Relaxed surfaces of ZnIn2SnSb4 (I-4)

Miller indices refer to the conventional cell with roughly a = 6.4 Å, c = 12.8 Å. A slab's termination, or an adsorbate's site, needn't be the most stable one. Unless it was free, the lattice is the bulk crystal's, which may come from another functional.

A (102) slab (10 In, 20 Sb, 5 Sn and 5 Zn atoms), relaxed in r2SCAN+rVV10 with the first 8 atoms held:
40
Lattice="6.4114 0 0 0 18.1008 0 0 0 23.6267" pbc="T T F"
Sb 4.893 18.088 11.695
In 3.206 2.254 11.812
Sb 4.729 4.637 11.813
Zn 3.206 6.779 11.812
Sb 4.724 8.926 11.807
Sn 3.206 11.305 11.812
In 3.206 15.83 11.812
Sb 4.888 13.568 11.932
Sb 4.993 9.185 6.924
Sb 5.079 4.543 7.037
Sb 4.958 13.5 7.021
Sb 5.065 18.033 7.073
In 3.664 2.237 7.847
In 3.676 6.898 7.792
Zn 3.735 11.303 7.784
Sn 3.642 15.783 7.855
In 6.293 9.098 9.421
Sb 1.691 11.29 9.421
Zn 6.296 18.092 9.446
Sn 0.016 4.543 9.534
In 6.38 13.539 9.5
Sb 1.469 2.117 9.564
Sb 1.466 15.965 9.572
Sb 1.622 6.852 9.706
Sb 1.596 6.748 13.91
In 6.345 4.452 14.145
In 6.397 9.077 14.1
Sb 1.483 11.48 14.075
Sb 1.483 15.672 14.059
Sn 0.002 18.083 14.114
Sb 1.693 2.245 14.198
Zn 6.237 13.585 14.232
Zn 3.724 2.213 15.83
Sn 3.622 6.707 15.791
In 3.685 11.344 15.81
In 3.687 15.812 15.812
Sb 5.032 0.07 16.562
Sb 4.93 4.416 16.619
Sb 5.01 8.974 16.627
Sb 5.13 13.563 16.636

A (211) slab (8 In, 16 Sb, 4 Sn and 4 Zn atoms), relaxed in r2SCAN+rVV10 with the first 12 atoms held:
32
Lattice="7.8331 0 0 -0.0386 11.982 0 0 0 25.232" pbc="T T F"
Sb 3.979 3.511 10.629
In 1.293 4.28 11.068
Sb 2.439 11.169 11.431
Zn 0 0 11.767
Sb 1.35 6.851 12.244
Sn 6.502 7.702 12.467
Sb 7.821 2.432 12.765
In 5.209 3.422 13.166
Sb 6.564 10.355 13.426
In 3.878 11.124 13.865
Sb 5.063 6.032 14.229
Zn 2.585 6.844 14.565
Sb 2.451 0.089 7.209
Sb 1.672 9.285 7.599
In 0.373 1.769 8.184
Sb 0.313 4.538 8.376
In 6.993 9.418 8.791
Zn 5.822 4.905 9.397
Sb 6.446 0.065 9.494
Sn 3.767 0.853 9.638
Sb 5.24 7.496 9.91
In 2.561 8.604 10.276
Sb 3.844 1.769 14.985
Sn 1.15 2.685 15.334
Sb 2.63 9.251 15.604
In 0.074 10.436 15.991
In 6.988 6.461 16.248
Sb 1.627 5.226 16.476
Zn 5.498 0.924 16.761
Sb 0.154 0.956 17.336
Sn 4.617 10.319 17.28
Sb 6.738 8.653 17.969

A (121) slab (8 In, 16 Sb, 4 Sn and 4 Zn atoms), relaxed in r2SCAN+rVV10 with the first 12 atoms held:
32
Lattice="7.8331 0 0 0.0386 11.982 0 0 0 25.2681" pbc="T T F"
In 6.54 5.995 10.667
Sb 3.854 5.139 10.892
Zn 5.248 10.275 11.367
Sb 2.77 9.46 11.696
Sn 3.917 2.573 12.066
Sb 1.235 1.81 12.503
In 2.624 6.853 12.765
Sb 7.845 5.866 13.173
In 1.331 11.133 13.465
Sb 6.478 10.276 13.69
Zn 7.833 3.431 14.164
Sb 5.355 2.615 14.494
Sb 2.356 7.611 7.376
Sb 1 0.047 7.927
In 4.569 9.208 7.891
In 3.784 11.902 8.381
Sb 7.645 4.412 8.616
Zn 2.08 5.559 8.99
Sn 1.294 9.489 9.213
Sb 6.526 8.637 9.795
In 0.162 1.944 9.866
Sb 5.383 0.804 10.457
Sn 6.576 7.759 14.95
Sb 3.812 6.916 15.376
In 5.447 0.019 15.616
In 3.383 4.139 15.784
Sb 2.871 10.991 15.896
Zn 2.101 8.58 16.483
Sb 0.857 3.482 16.788
Sn 0.992 0.718 16.996
Sb 7.591 8.377 17.564
Sb 6.803 11.122 18.028

A (116) slab (12 In, 24 Sb, 6 Sn and 6 Zn atoms), relaxed in r2SCAN+rVV10 with the first 16 atoms held:
48
Lattice="9.0671 0 0 0 15.026 0 0 0 24.5371" pbc="T T F"
Sb 2.382 11.562 11.028
Sb 6.685 11.568 11.025
Sb 0.004 4.229 11.132
Sb 4.53 4.02 11.23
Zn 0 6.819 11.585
In 4.534 6.819 11.585
In 2.267 14.332 11.585
Sn 6.8 14.332 11.585
Sb 2.151 7.465 12.952
Sb 6.916 7.458 12.955
Sb 4.537 0.126 13.059
Sb 9.063 14.943 13.157
In 0 2.716 13.513
Zn 4.534 2.716 13.513
Sn 2.267 10.229 13.513
In 6.8 10.229 13.513
Sb 3.046 4.753 7.144
Sb 5.927 4.754 7.092
Sb 3.702 12.05 7.232
Sb 0.777 12.203 7.153
Sn 6.651 7.615 7.318
Zn 0.071 14.396 8.283
In 4.461 14.475 8.279
In 2.344 7.189 8.415
Sb 6.929 0.613 9.061
Sb 2.13 0.768 9.151
Sb 8.862 8.03 9.257
Sb 4.686 8.447 9.264
In 6.748 3.542 9.518
Sn 2.318 3.536 9.623
In 0.03 10.891 9.558
Zn 4.497 11.061 9.582
Sb 2.4 3.376 14.9
Sb 6.674 3.403 14.876
Sb 0.006 11.299 14.947
Sb 4.529 11.046 15.059
In 2.3 6.173 15.482
Sn 6.753 6.166 15.488
In 4.602 13.96 15.62
Zn 8.945 13.954 15.643
Zn 4.532 8.932 16.421
In 9.035 9.02 16.433
Sn 1.346 1.634 16.823
In 7.515 1.551 16.808
Sb 2.191 14.093 17.099
Sb 9.036 6.453 17.251
Sb 4.543 6.573 17.259
Sb 6.856 13.97 17.307

A (132) slab (12 In, 24 Sb, 6 Sn and 6 Zn atoms), relaxed in r2SCAN+rVV10 with the first 16 atoms held:
48
Lattice="7.8331 0 0 2.6625 17.3466 0 0 0 24.5637" pbc="T T F"
Sn 3.917 3.555 11.035
In 2.624 7.891 11.035
In 9.164 12.228 11.035
Zn 7.872 16.565 11.035
Sb 6.478 11.419 11.395
Sb 5.394 15.813 11.491
Sb 1.235 2.872 11.589
Sb 7.845 6.983 11.596
In 1.293 0.403 12.967
Zn 7.833 4.739 12.967
Sn 6.54 9.076 12.967
In 5.248 13.413 12.967
Sb 9.102 16.941 13.328
Sb 5.355 3.988 13.424
Sb 3.859 8.393 13.522
Sb 2.636 12.504 13.529
Sb 7.74 4.705 7.126
Sn 9.066 10.475 7.06
Sb 0.993 0.172 7.329
Sb 4.982 13.239 7.351
In 7.759 12.981 7.731
Zn 2.133 5.404 8.011
In 3.48 0.778 8.138
Sb 6.718 9.39 8.137
In 8.106 2.529 8.931
In 6.827 6.699 8.948
Zn 5.06 11.22 9.048
Sn 3.994 15.213 9.094
Sb 4.071 5.963 9.522
Sb 2.695 10.284 9.545
Sb 9.071 14.713 9.584
Sb 5.501 1.54 9.786
Sn 9.352 14.617 14.947
In 5.169 1.604 15.005
In 4.034 5.944 14.975
Zn 2.75 10.364 15.039
Sb 1.404 4.986 15.174
Sb 7.964 9.477 15.415
Sb 6.642 13.979 15.379
Sb 2.443 0.76 15.518
In 7.404 6.783 16.238
In 6.024 11.387 16.267
Zn 4.799 15.626 16.27
Sn 1.307 2.925 17.172
Sb 6.226 2.713 17.418
Sb 3.504 11.406 17.396
Sb 2.886 14.264 17.413
Sb 5.311 5.452 17.505

A (110) slab (6 In, 12 Sb, 3 Sn and 3 Zn atoms), relaxed in r2SCAN+rVV10 with the first 8 atoms held:
24
Lattice="7.8331 0 0 -2.5853 7.3941 0 0 0 25.7931" pbc="T T F"
Sb 1.389 4.569 11.704
In 3.917 0 11.819
Sn -1.293 3.697 11.819
Sb 6.603 0.878 11.935
Zn 0 0 14.086
Sb 2.478 0.879 14.09
In 2.624 3.697 14.086
Sb 5.235 4.765 14.082
Sb 6.703 0.766 6.967
Sb 1.571 4.502 7.029
In -0.908 3.452 7.827
Sn 1.649 7.161 7.798
Zn 2.521 3.803 9.445
In 7.808 0.016 9.525
Sb 2.582 1.136 9.546
Sb 5.062 4.586 9.565
Sb 6.575 0.93 16.191
Sn 3.915 0.002 16.396
Sb 1.356 4.567 16.437
In 6.459 3.755 16.485
Zn 3.071 3.474 18.077
In -2.213 7.071 18.115
Sb 2.81 0.943 18.786
Sb 5.32 4.436 18.959

A (112) slab (6 In, 12 Sb, 3 Sn and 3 Zn atoms), relaxed in r2SCAN+rVV10 with the first 8 atoms held:
24
Lattice="7.8331 0 0 0 9.0671 0 0 0 22.8021" pbc="T T F"
Zn 2.585 0 10.867
In 6.502 2.267 10.867
In 2.585 4.534 10.867
Sn 6.502 6.8 10.867
Sb 3.816 2.151 11.745
Sb 3.82 6.916 11.739
Sb 0.108 9.063 11.747
Sb 7.807 4.537 11.935
Sn 1.274 2.177 6.433
In 1.404 6.72 7.584
Zn 5.12 4.434 7.665
In 5.174 0.063 7.781
Sb 6.447 6.647 7.941
Sb 6.67 2.4 7.995
Sb 2.59 4.256 7.978
Sb 2.433 0.15 8.181
Sb 0.736 5.82 14.476
In 3.677 6.181 14.523
In 7.344 8.507 14.508
Sn 3.569 1.788 14.608
Zn 7.254 3.594 15.149
Sb 0.968 1.561 15.683
Sb 4.772 8.539 15.719
Sb 4.797 3.969 15.883

A (001) slab (8 In, 16 Sb, 4 Sn and 4 Zn atoms), relaxed in r2SCAN+rVV10 with the first 12 atoms held:
32
Lattice="9.0671 0 0 0 9.0671 0 0 0 27.1155" pbc="T T F"
Sb 2.151 0.004 12.046
Sb 2.382 4.53 12.046
Sb 6.685 4.537 12.046
Sb 6.916 9.063 12.046
Zn 0 0 13.558
In 4.534 0 13.558
In 0 4.534 13.558
Zn 4.534 4.534 13.558
Sb 9.063 2.151 15.069
Sb 4.537 2.382 15.069
Sb 4.53 6.685 15.069
Sb 0.004 6.916 15.069
In 0 0 8.519
Zn 4.534 0 8.529
Sb 4.498 2.518 8.541
Sb 4.569 6.549 8.541
Sb 0.043 2.684 8.621
Sb 9.024 6.383 8.621
In 6.74 2.281 10.322
In 2.327 6.786 10.322
Sn 2.325 2.285 10.362
Sn 6.742 6.783 10.362
In 2.328 2.148 16.778
Sn 6.728 2.152 16.759
Sn 2.339 6.915 16.759
In 6.739 6.919 16.778
Sb 6.596 4.513 18.385
Sb 2.471 4.554 18.385
Sb 5.983 0.014 18.544
Sb 3.084 9.053 18.544
Zn 0 4.534 18.757
In 4.534 4.534 20.674
